Relaxed point defects in Ta3Ni2Si (Fd-3m)

Each is one defect in a periodic cell, named by the atoms that it adds and removes. Nearby atoms may have rearranged, and its site needn't be the most stable one. Unless it was free, the lattice is the bulk crystal's, which may come from another functional.

One Ta vacancy (Ni32Si16Ta47), relaxed in r2SCAN:
95
Lattice="0 11.1153 0 -11.1153 0 0 0 0 11.1153" pbc="T T T"
Si -5.576 0.12 0.036
Si -8.338 8.372 0.014
Ni -3.261 0.484 0.473
Ni -8.783 6.03 0.467
Ni -10.63 7.876 0.481
Ta -6.916 4.077 0.767
Ta -1.383 9.724 0.853
Ta -9.685 3.567 1.334
Ni -7.403 1.379 1.399
Ta -0.861 1.398 1.38
Ta -4.201 4.685 1.37
Ta -6.409 6.948 1.379
Ta -1.911 6.942 1.391
Ta -4.188 9.226 1.382
Ta -9.704 10.329 1.42
Ta -1.388 4.165 1.902
Ta -6.965 9.801 1.916
Ni -5.074 0.468 2.31
Ni -3.261 2.306 2.294
Ni -10.627 6.021 2.282
Ni -8.791 7.869 2.299
Si -5.576 2.742 2.659
Si -8.326 5.528 2.733
Si -2.777 0.008 2.771
Si -11.104 8.344 2.771
Ni -7.841 3.204 3.18
Ni -6.047 5.074 3.242
Ni -2.318 8.814 3.241
Ni -0.487 10.636 3.258
Ta -9.704 1.358 3.564
Ta -4.167 6.939 3.636
Ta -6.965 0.863 4.092
Ta -10.254 4.134 4.115
Ta -3.663 4.164 4.146
Ta -1.383 1.925 4.169
Ta -1.387 6.419 4.159
Ta -6.947 7.466 4.154
Ta -9.188 9.706 4.188
Ta -4.716 9.715 4.178
Ta -4.188 1.396 4.668
Ta -9.732 6.922 4.682
Ni -6.035 3.233 5.028
Ni -7.854 5.072 5.051
Ni -0.473 8.811 5.083
Ni -2.318 10.652 5.08
Si -11.104 0.008 5.55
Si -8.338 2.764 5.522
Si -5.561 5.557 5.55
Si -2.784 8.343 5.55
Ni -8.791 0.479 6.025
Ni -10.63 2.297 6.017
Ni -3.257 6.031 6.03
Ni -5.091 7.86 6.033
Ta -1.396 4.165 6.408
Ta -6.947 9.739 6.427
Ta -6.409 1.4 6.945
Ta -4.174 3.636 6.936
Ta -9.741 4.705 6.9
Ta -7.498 6.955 6.939
Ta -0.877 6.95 6.943
Ta -1.911 1.387 6.952
Ta -9.732 9.212 6.972
Ta -4.167 10.258 6.955
Ta -6.958 4.178 7.427
Ta -1.387 9.734 7.475
Ni -10.627 0.496 7.873
Ni -8.783 2.312 7.864
Ni -5.088 6.019 7.875
Ni -3.257 7.864 7.862
Si -11.099 2.782 8.334
Si -2.805 5.546 8.348
Si -5.561 8.343 8.337
Si -8.326 0.045 8.366
Ni -2.305 3.26 8.795
Ni -0.481 5.093 8.8
Ni -7.854 8.842 8.822
Ni -6.047 10.652 8.82
Ta -4.201 1.408 9.209
Ta -9.741 6.994 9.188
Ta -1.388 0.876 9.729
Ta -9.202 4.223 9.671
Ta -6.958 6.467 9.715
Ta -1.396 7.486 9.728
Ta -3.663 9.748 9.73
Ta -6.916 2.012 9.817
Ta -4.785 4.117 9.776
Ta -10.254 9.779 9.76
Ta -9.685 1.444 10.327
Ta -4.174 6.957 10.257
Ni -0.496 3.269 10.624
Ni -2.305 5.099 10.633
Ni -6.035 8.866 10.661
Ni -7.841 10.714 10.69
Si -2.836 2.787 11.106
Si -11.099 5.559 11.111

One Ni vacancy (Ni31Si16Ta48), relaxed in r2SCAN:
95
Lattice="0 11.1153 0 -11.1153 0 0 0 0 11.1153" pbc="T T T"
Si -5.574 0.014 0.014
Si -2.774 2.78 0.001
Si -11.102 5.541 0.014
Si -8.335 8.341 0.001
Ni -3.26 0.475 0.475
Ni -5.074 2.299 0.466
Ni -8.816 6.041 0.466
Ni -10.64 7.855 0.475
Ta -6.949 4.166 0.841
Ta -1.388 9.727 0.858
Ta -0.886 1.38 1.38
Ta -4.175 4.685 1.395
Ta -6.431 6.94 1.395
Ta -1.919 6.948 1.388
Ta -4.167 9.197 1.388
Ta -9.735 10.23 1.38
Ta -7.535 1.453 1.453
Ta -9.663 3.58 1.453
Ta -1.386 4.164 1.924
Ta -6.951 9.729 1.924
Ni -5.074 0.466 2.299
Ni -3.276 2.31 2.31
Ni -10.649 6.041 2.299
Ni -8.806 7.839 2.31
Si -2.774 0.001 2.78
Si -5.627 2.78 2.78
Si -8.335 5.489 2.78
Si 0.001 8.341 2.78
Ni -6.033 5.082 3.255
Ni -2.299 8.816 3.255
Ni -0.451 10.664 3.26
Ta -9.663 1.453 3.58
Ta -4.163 6.953 3.635
Ta -6.949 0.841 4.166
Ta -1.386 1.924 4.164
Ta -10.274 4.166 4.166
Ta -3.659 4.165 4.165
Ta -1.387 6.424 4.169
Ta -6.95 7.456 4.165
Ta -9.191 9.729 4.164
Ta -4.691 9.729 4.169
Ta -4.175 1.395 4.685
Ta -9.72 6.94 4.685
Ni -6.033 3.255 5.082
Ni -7.86 5.082 5.082
Ni -0.468 8.815 5.082
Ni -2.3 10.647 5.082
Si -11.102 0.014 5.541
Si -8.335 2.78 5.489
Si -5.562 5.553 5.553
Si -2.779 8.336 5.558
Ni -8.816 0.466 6.041
Ni -10.649 2.299 6.041
Ni -3.256 6.026 6.026
Ni -5.09 7.859 6.026
Ta -1.387 4.169 6.424
Ta -6.946 9.729 6.424
Ta -6.431 1.395 6.94
Ta -1.919 1.388 6.948
Ta -9.72 4.685 6.94
Ta -0.862 6.944 6.944
Ta -9.727 9.197 6.948
Ta -4.171 10.253 6.944
Ta -4.163 3.635 6.953
Ta -7.481 6.953 6.953
Ta -6.95 4.165 7.456
Ta -1.389 9.726 7.468
Ni -8.806 2.31 7.839
Ni -10.64 0.475 7.855
Ni -5.09 6.026 7.859
Ni -3.254 7.861 7.861
Si -8.335 0.001 8.341
Si 0.001 2.78 8.341
Si -2.779 5.558 8.336
Si -5.557 8.336 8.336
Ni -2.299 3.255 8.816
Ni -0.468 5.082 8.815
Ni -7.861 8.816 8.816
Ni -6.033 10.647 8.815
Ta -4.167 1.388 9.197
Ta -9.727 6.948 9.197
Ta -1.388 0.858 9.727
Ta -6.951 1.924 9.729
Ta -9.191 4.164 9.729
Ta -4.691 4.169 9.729
Ta -6.946 6.424 9.729
Ta -1.389 7.468 9.726
Ta -10.258 9.727 9.727
Ta -3.647 9.726 9.726
Ta -9.735 1.38 10.23
Ta -4.171 6.944 10.253
Ni -2.3 5.082 10.647
Ni -6.033 8.815 10.647
Ni -0.451 3.26 10.664
Ni -7.856 10.664 10.664

One Si vacancy (Ni32Si15Ta48), relaxed in r2SCAN:
95
Lattice="0 11.1153 0 -11.1153 0 0 0 0 11.1153" pbc="T T T"
Si -5.558 0 0
Si -2.783 2.783 0
Si 0 5.558 0
Si -8.333 8.333 0
Ni -3.254 0.477 0.477
Ni -5.08 2.302 0.467
Ni -8.813 6.036 0.467
Ni -10.638 7.862 0.477
Ta -6.953 4.162 0.847
Ta -1.392 9.723 0.866
Ta -7.478 1.383 1.383
Ta -0.866 1.392 1.392
Ta -9.732 3.637 1.383
Ta -4.176 4.701 1.397
Ta -6.415 6.939 1.397
Ta -1.924 6.943 1.399
Ta -4.172 9.192 1.399
Ta -9.723 10.25 1.392
Ta -1.399 4.172 1.924
Ta -6.943 9.716 1.924
Ni -5.08 0.467 2.302
Ni -3.262 2.314 2.314
Ni -10.648 6.036 2.302
Ni -8.802 7.853 2.314
Si -2.783 0 2.783
Si -5.58 2.77 2.77
Si -8.345 5.535 2.77
Si 0 8.333 2.783
Ni -7.871 3.245 3.245
Ni -6.029 5.086 3.285
Ni -2.314 8.802 3.262
Ni -0.477 10.638 3.254
Ta -9.732 1.383 3.637
Ta -4.183 6.932 3.72
Ta -6.953 0.847 4.162
Ta -1.399 1.924 4.172
Ta -10.268 4.162 4.162
Ta -3.72 4.183 4.183
Ta -1.397 6.415 4.176
Ta -6.932 7.396 4.183
Ta -9.192 9.716 4.172
Ta -4.701 9.718 4.176
Ta -4.176 1.397 4.701
Ta -9.718 6.939 4.701
Ni -6.029 3.285 5.086
Ni -7.83 5.086 5.086
Ni -0.467 8.813 5.08
Ni -2.302 10.648 5.08
Si -8.345 2.77 5.535
Si 0 0 5.558
Si -2.77 8.345 5.58
Ni -8.813 0.467 6.036
Ni -10.648 2.302 6.036
Ni -3.285 6.029 6.029
Ni -5.086 7.83 6.029
Ta -1.397 4.176 6.415
Ta -6.939 9.718 6.415
Ta -6.415 1.397 6.939
Ta -1.924 1.399 6.943
Ta -4.183 3.72 6.932
Ta -9.718 4.701 6.939
Ta -7.396 6.932 6.932
Ta -9.716 9.192 6.943
Ta -0.847 6.953 6.953
Ta -4.162 10.268 6.953
Ta -6.932 4.183 7.396
Ta -1.383 9.732 7.478
Ni -5.086 6.029 7.83
Ni -10.638 0.477 7.862
Ni -8.802 2.314 7.853
Ni -3.245 7.871 7.871
Si -8.333 0 8.333
Si 0 2.783 8.333
Si -2.77 5.58 8.345
Si -5.535 8.345 8.345
Ni -2.314 3.262 8.802
Ni -0.467 5.08 8.813
Ni -7.853 8.802 8.802
Ni -6.036 10.648 8.813
Ta -4.172 1.399 9.192
Ta -9.716 6.943 9.192
Ta -1.392 0.866 9.723
Ta -6.943 1.924 9.716
Ta -9.192 4.172 9.716
Ta -4.701 4.176 9.718
Ta -6.939 6.415 9.718
Ta -1.383 7.478 9.732
Ta -10.25 9.723 9.723
Ta -3.637 9.732 9.732
Ta -9.723 1.392 10.25
Ta -4.162 6.953 10.268
Ni -0.477 3.254 10.638
Ni -2.302 5.08 10.648
Ni -6.036 8.813 10.648
Ni -7.862 10.638 10.638
